Relaxed structures: amorphous B67Al33 oxynitride with 23% N

A learned potential made each cell by melting and quenching, and DFT then relaxed it at 0 K.

A cell of the glass, with its volume free (Al14B29N13O45), relaxed in r2SCAN+rVV10:
101
Lattice="10.1184 0 0 0 10.1184 0 0 0 10.1184" pbc="T T T"
N 1.946 7.995 0.332
N 8.197 8.798 0.585
B 9.615 9.128 0.64
N 8.173 4.007 0.701
O 1.447 5.174 0.721
B 0.213 5.81 0.663
B 9.195 2.971 0.887
N 6.372 6.992 0.874
O 3.631 5.85 1.038
B 2.669 4.833 1.269
B 4.451 3.221 1.426
B 7.404 7.79 1.4
O 4.78 1.858 1.733
O 3.083 3.618 1.666
B 8.36 5.071 1.728
B 1.632 8.347 1.719
O 9.512 5.8 1.778
O 0.068 8.61 1.78
Al 5.184 6.078 1.927
O 9.991 2.999 2.001
O 2.173 9.652 2.096
O 5.38 4.262 2.208
O 5.53 9.761 2.419
B 5.053 0.877 2.606
O 1.845 7.311 2.646
O 8.504 0.461 2.83
B 6.598 4.021 2.887
N 7.499 5.194 2.876
N 7.645 7.754 2.904
Al 9.071 9 3.134
O 6.897 2.821 3.34
B 0.288 3.204 3.29
B 2.372 9.935 3.383
O 5.026 6.923 3.548
Al 5.975 8.478 3.536
O 1.425 3.857 3.593
B 7.729 6.44 3.611
O 2.405 1.187 3.704
Al 8.203 1.79 3.796
B 2.199 7.518 3.924
O 4.745 1.155 4.033
B 3.472 1.821 4.205
O 9.624 2.7 4.329
N 2.512 8.913 4.392
O 2.448 6.365 4.628
O 9.837 8.686 4.584
N 3.489 3.116 4.752
B 2.095 3.614 4.788
O 7.993 6.497 4.959
Al 4.116 6.375 5.084
O 6.046 9.106 5.17
O 7.573 1.125 5.344
Al 5.769 0.789 5.466
B 4.625 3.584 5.532
O 4.883 4.891 5.63
B 2.346 9.326 5.78
O 1.443 3.554 5.95
B 8.663 5.762 5.919
O 8.683 4.453 6.091
O 5.461 2.595 6.167
Al 9.878 3.168 6.217
Al 9.867 8.328 6.215
O 2.902 0.378 6.267
B 8.504 0.657 6.3
N 3.754 7.39 6.599
N 1.506 8.472 6.659
O 8.419 9.416 6.72
O 9.373 1.546 6.784
O 9.469 6.596 6.786
Al 6.617 8.813 6.915
O 6.089 7.062 7.135
B 2.381 7.459 7.077
O 5.862 0.348 7.199
B 4.742 7.049 7.484
Al 2.712 0.864 7.949
Al 5.79 1.978 7.851
O 0.364 4.006 8.099
Al 0.344 5.787 8.097
O 1.984 6.499 8.085
O 4.1 2.026 8.404
B 1.414 3.226 8.573
O 6.885 8.465 8.732
N 1.341 1.817 8.757
O 4.546 6.749 8.845
O 7.167 2.735 8.936
O 2.652 3.85 8.879
O 6.943 5.116 8.926
O 2.77 9.59 8.922
O 7.49 0.501 9.16
B 3.785 3.148 9.194
Al 6.355 6.758 9.164
B 8.05 1.692 9.409
B 0.333 1.127 9.513
B 7.408 4.081 9.584
O 9.805 6.228 9.619
B 7.535 9.307 9.563
Al 2.946 6.752 9.695
B 1.729 9.161 9.678
N 0.38 9.833 9.801
N 9.285 1.943 10.016
O 4.722 3.483 10.111

A cell of the glass, with its volume free (Al15B29N14O45), relaxed in r2SCAN+rVV10:
103
Lattice="10.3102 0 0 0 10.3102 0 0 0 10.3102" pbc="T T T"
Al 7.072 0.811 0.009
O 2.022 7.361 0.083
B 2.077 8.659 0.389
O 0.486 5.747 0.533
Al 8.632 8.49 0.605
B 10.105 4.577 0.749
B 7.868 3.483 0.775
N 8.69 4.619 0.842
B 1.722 6.222 0.813
O 5.589 1.452 0.903
O 0.5 3.388 0.874
O 7.376 9.701 0.956
O 0 1.089 1.399
Al 4.157 4.665 1.43
O 2.519 9.223 1.545
O 4.792 8.531 1.574
B 0.13 2.401 1.777
O 6.881 3.521 1.757
Al 7.384 5.503 1.809
N 2.657 5.663 1.755
N 7.86 7.35 1.883
O 5.568 5.687 1.987
Al 6.444 8.618 2.033
O 9.851 8.677 2.034
B 3.793 9.284 2.118
Al 5.633 2.405 2.351
B 9.144 7.537 2.571
O 4.212 3.395 2.711
Al 10.007 0.052 2.779
O 10.222 2.774 3.069
B 2.697 5.965 3.117
N 3.962 10.187 3.231
O 8.426 0.159 3.505
O 7.478 5.439 3.648
N 9.685 6.685 3.557
B 5.284 0.209 3.701
Al 5.601 5.797 3.781
N 6.256 9.369 3.843
N 5.823 1.517 3.927
O 0.85 0.464 4.029
N 1.933 6.781 4.045
N 3.765 5.515 4.128
B 8.673 5.884 4.219
B 7.707 9.573 4.165
B 0.591 7.151 4.349
Al 2.595 0.241 4.431
Al 0.857 2.31 4.435
Al 3.438 3.598 4.425
O 2.657 1.978 4.696
O 1.626 4.069 4.76
O 5.862 7.146 4.769
B 5.6 8.437 4.846
B 6.441 2.095 5.046
B 2.988 6.448 5.023
O 8.233 8.602 4.976
O 7.458 2.947 5.168
O 0.364 7.935 5.423
O 8.939 5.496 5.501
O 4.749 9.017 5.74
O 4.517 3.63 5.845
N 2.392 9.335 5.809
O 10.25 3.104 5.94
B 0.927 4.13 5.922
B 3.471 8.475 6.025
B 1.009 8.954 6.122
N 3.316 7.007 6.297
B 8.043 8.538 6.34
O 5.787 1.719 6.363
Al 8.514 3.48 6.491
B 8.426 5.968 6.749
B 4.993 2.836 6.796
O 7.509 9.662 6.897
O 1.281 4.939 6.958
O 0.275 9.605 7.037
N 8.245 7.339 7.108
B 3.965 6.363 7.434
Al 6.904 0.81 7.482
O 8.165 4.89 7.515
O 8.014 2.199 7.655
B 2.218 4.529 7.905
O 5.126 6.977 7.895
N 3.474 5.177 8.15
O 4.855 3.029 8.159
O 1.947 3.34 8.556
B 8.197 7.582 8.57
B 0.855 2.551 8.734
Al 10.107 9.791 8.675
O 1.058 1.171 8.809
O 9.886 2.946 8.773
B 5.994 6.378 8.777
O 5.976 0.772 8.933
B 8.762 2.089 8.908
B 4.518 4.393 8.951
O 8.798 0.654 9.191
O 5.717 5.127 9.237
O 7.097 7.046 9.274
N 9.184 8.316 9.259
B 2.08 0.506 9.463
O 3.281 0.912 9.736
Al 4.692 1.906 9.69
O 1.535 9.535 9.722
O 7.883 2.459 10.157
O 4.187 3.699 10.235

A cell of the glass, with its volume free (Al14B29N13O45), relaxed in r2SCAN+rVV10:
101
Lattice="10.3535 0 0 0 10.3535 0 0 0 10.3535" pbc="T T T"
O 5.187 10.254 0.028
O 5.013 3.522 0.052
B 2.687 8.061 0.109
O 3.534 6.96 0.219
Al 7.211 6.358 0.289
B 4.177 2.597 0.738
O 5.439 5.781 0.817
Al 1.843 2.135 0.919
B 5.954 4.341 0.884
B 4.158 6.18 1.123
O 6.354 7.997 1.062
O 9.692 8.237 1.108
O 2.077 8.686 1.059
B 5.118 0.328 1.427
O 8.524 6.148 1.383
Al 0.607 9.571 1.423
O 3.026 3.484 1.466
B 9.6 6.935 1.612
N 4.921 1.723 1.67
N 1.239 0.895 2.054
B 6.422 8.719 2.223
N 6.12 3.843 2.303
N 3.663 5.75 2.427
O 0.226 6.466 2.422
N 5.334 9.701 2.482
B 5.65 2.516 2.632
B 3.278 4.362 2.596
O 7.456 8.531 3.068
B 0.557 0.702 3.248
O 10.129 9.831 3.207
B 4.249 6.732 3.344
O 3.858 8.001 3.397
O 0.069 3.56 3.538
Al 10.062 5.244 3.52
B 4.301 9.351 3.483
O 3.124 3.836 3.801
Al 6.647 4.794 3.801
O 5.722 1.998 3.925
O 8.312 5.391 4.042
Al 8.798 9.011 4.025
O 5.467 6.417 4.087
O 0.539 1.415 4.432
O 3.681 10.137 4.387
B 0.553 2.782 4.526
O 0.699 5.871 4.924
B 5.334 2.755 4.985
B 6.026 7.242 5.146
N 5.989 3.954 5.33
N 9.536 7.78 5.296
O 5.719 8.569 5.303
Al 2.908 3.569 5.458
B 0.38 7.015 5.601
N 7.984 9.573 5.65
O 4.141 2.299 5.695
O 1.178 3.307 5.688
Al 8.483 6.145 5.651
B 6.595 9.568 5.728
Al 3.945 0.507 5.919
O 6.859 6.626 5.973
O 5.806 0.348 6.221
B 8.945 8.74 6.324
O 2.921 4.947 6.52
B 6.057 4.303 6.731
Al 0.891 4.986 6.796
N 9.346 5.06 6.757
O 0.9 6.989 6.872
B 3.907 5.38 7.409
B 6.151 0.862 7.488
O 7.258 3.871 7.492
O 1.316 9.186 7.507
N 3.417 0.09 7.627
B 8.659 4.257 7.626
O 9.391 8.664 7.594
N 5.103 4.646 7.697
O 3.63 6.637 7.889
B 0.487 8.037 7.869
B 2.492 9.464 8.016
O 7.106 0.159 8.095
O 5.414 1.825 8.142
O 1.245 4.219 8.373
B 4.129 7.674 8.587
O 5.341 8.171 8.636
N 9.274 3.581 8.739
O 9.185 1.147 8.789
B 0.363 3.424 8.981
Al 6.11 3.574 8.96
Al 4.219 0.802 9.107
B 8.623 2.431 9.127
O 3.005 8.563 9.125
B 7.826 0.591 9.243
O 0.383 7.601 9.158
O 7.749 7.52 9.434
B 0.012 1.043 9.638
O 7.413 2.056 9.628
Al 9.279 8.499 9.679
Al 6.457 8.823 9.824
N 0.664 2.272 9.877
O 7.906 9.911 10.144
O 0.146 10.133 10.092
O 3.322 1.819 10.212
O 7.024 4.563 10.235

A cell of the glass, with its volume free (Al14B29N13O45), relaxed in r2SCAN+rVV10:
101
Lattice="10.5316 0 0 0 10.5316 0 0 0 10.5316" pbc="T T T"
Al 6.601 2.723 0.004
O 1.321 1.085 0.205
O 0.561 3.624 0.166
B 4.499 4.71 0.154
N 4.434 9.352 0.203
N 5.387 3.795 0.846
O 4.047 5.814 0.768
Al 2.402 6.517 0.759
O 8.361 4.941 0.921
Al 5.868 10.117 1.049
O 7.988 2.228 1.094
B 1.183 4.112 1.314
B 4.081 8.517 1.307
Al 8.879 0.714 1.481
O 7.613 9.835 1.496
O 2.964 7.925 1.669
N 1.399 5.406 1.779
Al 1.547 1.329 1.952
Al 8.24 3.69 2.116
O 5.295 8.62 2.141
O 3.169 0.75 2.246
O 1.704 3.116 2.243
O 10.44 0.706 2.416
O 5.57 0.711 2.473
Al 5.159 3.886 2.628
B 4.277 1.286 2.725
B 7.622 9.761 2.924
O 9.519 3.164 3.135
B 6.041 7.931 3.085
O 6.82 3.452 3.163
O 8.079 0.509 3.34
Al 2.104 4.676 3.301
O 5.611 6.655 3.374
O 4.495 2.427 3.461
O 3.963 4.981 3.484
N 7.182 8.612 3.628
Al 6.587 1.723 3.658
B 4.486 6.189 3.972
Al 10.207 0.689 4.197
O 1.4 1.047 4.501
B 9.405 3.288 4.492
O 1.345 4.953 4.788
O 9.729 7.191 4.767
O 3.876 6.805 5.012
N 9.863 9.593 4.981
O 9.107 4.455 5.067
Al 8.044 7.933 5.133
B 10.5 8.327 5.077
O 9.625 2.101 5.229
O 6.864 1.701 5.316
Al 10.383 5.58 5.345
B 2.038 1.379 5.614
O 6.994 6.67 5.743
O 1.191 8.043 5.656
O 3.342 0.986 5.854
B 3.953 6.817 6.377
B 9.36 9.791 6.392
B 6.706 1.64 6.64
O 1.395 2.186 6.634
B 4.177 1.624 6.735
N 8.326 8.862 6.717
B 6.377 6.804 6.923
B 1.658 7.757 6.887
O 5.437 1.16 7.019
Al 9.712 1.935 7.067
O 10.357 5.859 7.09
O 5.043 6.471 7.105
O 2.872 7.225 7.118
O 9.901 0.21 7.183
N 3.644 2.807 7.408
B 2.213 2.963 7.462
N 7.761 2.041 7.559
O 9.307 3.769 7.656
B 9.722 5.087 7.981
B 8.007 8.262 7.956
O 7.006 7.318 8.055
O 0.909 8.067 8.058
B 8.118 3.198 8.213
N 1.643 3.826 8.473
B 4.313 3.322 8.575
O 0.051 2.051 8.994
O 4.037 0.57 9.12
O 5.397 2.559 9.057
B 2.522 4.854 9.116
O 2.565 9.366 9.099
N 8.843 8.492 9.158
N 3.888 4.404 9.349
N 9.393 5.583 9.275
Al 10.228 7.201 9.303
B 1.549 8.534 9.264
B 5.179 1.212 9.383
B 0.769 3.222 9.414
O 7.73 3.78 9.446
O 1.962 5.965 9.611
B 9.186 9.674 9.659
B 3.663 9.897 9.711
B 0.208 1.053 10.009
B 8.538 4.855 10.132
N 9.586 0.225 10.315
O 6.156 0.884 10.3
O 0.876 8.078 10.35

A cell of the glass, with its volume free (Al15B29N14O45), relaxed in r2SCAN+rVV10:
103
Lattice="10.6058 0 0 0 10.6058 0 0 0 10.6058" pbc="T T T"
O 1.551 3.883 0.119
B 5.037 7.423 0.339
N 9.792 10.555 0.335
B 4.139 9.425 0.436
Al 0.978 10.121 0.393
B 9.134 4.922 0.5
B 7.059 6.162 0.467
Al 6.503 10.492 0.604
B 1.028 4.785 0.931
N 3.929 8.168 0.926
O 4.066 4.696 1.097
O 7.989 5.455 1.133
O 6.001 6.766 1.079
B 9.39 0.979 1.237
O 1.975 0.642 1.251
O 10.048 2.188 1.263
O 1.65 5.953 1.273
B 0.073 7.728 1.269
N 10.219 4.588 1.546
N 1.231 8.629 1.549
B 9.714 3.252 2.042
Al 2.66 7.195 1.965
O 8.4 0.867 2.223
O 6.247 10.062 2.224
O 9.906 7.316 2.31
B 4.309 4.902 2.379
O 6.535 2.488 2.541
B 1.816 0.749 2.563
O 3.986 6.211 2.927
B 1.443 8.987 2.934
Al 10.209 5.773 3.011
B 7.806 2.019 3.053
N 8.795 3.169 3.144
O 1.938 2.084 3.153
O 4.817 4.006 3.242
B 5.477 2.8 3.316
Al 7.538 10.199 3.337
N 1.46 10.283 3.475
O 1.916 7.818 3.663
O 1.155 5.583 3.831
B 4.74 6.782 4.037
O 4.993 8.105 4.009
B 8.376 4.146 4.133
O 7.56 1.191 4.301
O 5.024 1.982 4.341
B 1.28 2.077 4.275
O 9.379 9.795 4.305
O 9.155 5.295 4.392
B 1.222 6.784 4.47
N 7.234 8.915 4.641
O 7.247 3.971 4.845
Al 0.319 10.494 4.907
O 5.165 6.014 5.033
B 5.884 8.603 4.978
B 8.554 8.978 5.096
N 0.52 1.703 5.251
N 0.495 6.98 5.643
B 7.521 1.303 5.719
B 5.293 2.205 5.65
Al 6.015 4.757 5.767
Al 9.911 5.525 6.152
O 9.136 8.385 6.194
O 5.373 8.87 6.224
O 4.893 3.373 6.31
N 6.195 1.322 6.356
B 0.134 8.148 6.437
O 0.639 9.533 6.392
O 8.619 1.396 6.454
O 10.025 3.916 6.721
Al 10.171 2.212 6.785
O 6.486 4.918 7.433
B 6.128 9.011 7.36
O 8.852 6.093 7.494
B 5.905 0.867 7.689
O 0.058 7.801 7.848
N 6.897 7.937 7.913
Al 8.744 7.873 7.861
O 0.268 1.251 8.024
O 6.129 10.194 8.048
Al 5.329 3.684 8.129
Al 0.238 10.178 8.135
Al 7.97 4.937 8.558
N 5.37 1.76 8.75
B 3.141 5.635 8.83
O 9.233 9.492 8.779
N 3.869 4.54 8.888
O 2.363 6.636 8.927
B 6.377 7.282 8.991
O 6.879 3.509 9.272
Al 1.024 7.705 9.286
O 1.377 9.473 9.38
B 6.602 2.221 9.618
O 5.152 7.502 9.578
O 7.181 6.292 9.672
O 9.227 4.656 9.825
B 4.485 1.2 9.884
B 8.852 9.797 10.113
O 7.091 1.438 10.547
O 3.716 2.093 10.46
Al 3.255 3.735 10.495
O 7.642 9.366 10.52
N 4.694 10.481 10.466
O 10.451 7.429 10.552

A cell of the glass, with its volume free (Al14B29N13O45), relaxed in r2SCAN+rVV10:
101
Lattice="10.6916 0 0 0 10.6916 0 0 0 10.6916" pbc="T T T"
O 7.213 4.225 0.342
Al 3.784 4.555 0.303
O 2.134 5.571 0.318
B 1.974 6.967 0.305
N 10.104 3.667 0.382
O 9.143 0.247 0.532
Al 10.306 1.734 0.598
O 5.363 8.271 0.579
B 6.457 3.146 0.673
O 1.281 1.242 0.774
O 2.522 3.248 0.839
Al 1.056 4.297 0.8
B 4.445 7.347 0.781
O 5.094 3.338 0.85
O 4.804 5.972 0.888
N 3.028 7.697 0.959
B 2.447 1.821 1.121
Al 6.963 8.675 1.087
O 6.822 1.968 1.299
N 7.631 6.879 1.28
Al 6.429 5.466 1.624
N 3.531 1.137 1.763
B 2.651 8.682 1.895
Al 8.053 0.704 1.999
O 7.031 10.032 2.045
Al 9.584 3.814 2.146
B 8.684 6.288 2.069
Al 5.123 1.98 2.186
O 9.947 6.774 2.227
O 1.337 8.845 2.318
N 9.647 2.029 2.38
O 0.495 4.761 2.501
O 3.615 9.452 2.504
O 8.378 5.024 2.587
B 3.394 0.083 2.687
B 0.173 6.04 2.964
O 5.644 5.036 3.142
O 4.32 3.095 3.377
B 0.887 9.053 3.599
O 5.739 1.152 3.656
B 9.466 1.63 3.745
B 4.577 4.436 3.731
N 8.192 0.928 3.894
O 10.264 9.204 3.863
O 3.078 0.377 4.073
O 0.586 6.488 4.162
B 6.876 1.155 4.352
Al 3.551 2.079 4.653
N 3.642 4.91 4.708
O 1.786 9.136 4.664
N 1.911 2.95 4.926
B 2.896 9.855 4.887
N 10.185 1.806 4.983
B 9.585 8.854 5.042
B 10.237 6.445 5.148
B 2.477 4.26 5.248
O 9.43 7.51 5.332
B 0.632 2.493 5.425
Al 8.807 0.764 5.842
O 6.917 1.326 5.791
O 10.084 5.281 5.797
O 3.796 9.644 5.846
O 9.071 9.753 5.872
O 4.553 1.777 6.032
O 2.089 5.006 6.441
Al 3.856 5.685 6.357
B 5.68 1.233 6.514
O 3.874 7.355 6.528
B 4.088 8.624 6.8
O 0.449 2.881 6.922
Al 0.437 4.703 7.029
O 4.918 4.597 7.183
O 5.793 0.435 7.613
O 9.115 1.006 7.655
B 1.318 2.074 7.712
N 1.031 0.698 7.945
O 4.668 9.095 7.942
O 10.409 7.304 8.073
B 4.672 10.461 8.076
O 2.437 2.683 8.153
B 2.182 10.559 8.33
B 3.6 1.949 8.44
B 4.573 4.079 8.372
N 3.498 0.508 8.469
B 10.381 0.501 8.543
O 1.989 9.236 8.468
B 9.021 2.06 8.588
O 10.351 4.976 8.562
O 4.714 2.684 8.656
O 8.272 3.118 8.755
B 9.853 6.29 8.766
Al 0.568 8.458 9.025
O 4.001 4.829 9.324
O 10.145 9.935 9.278
O 10.091 1.665 9.431
N 8.821 6.229 9.77
Al 8.865 4.377 9.89
B 9.151 9.83 10.365
O 0.902 7.532 10.452
N 8.363 8.7 10.523
B 8.349 7.267 10.583
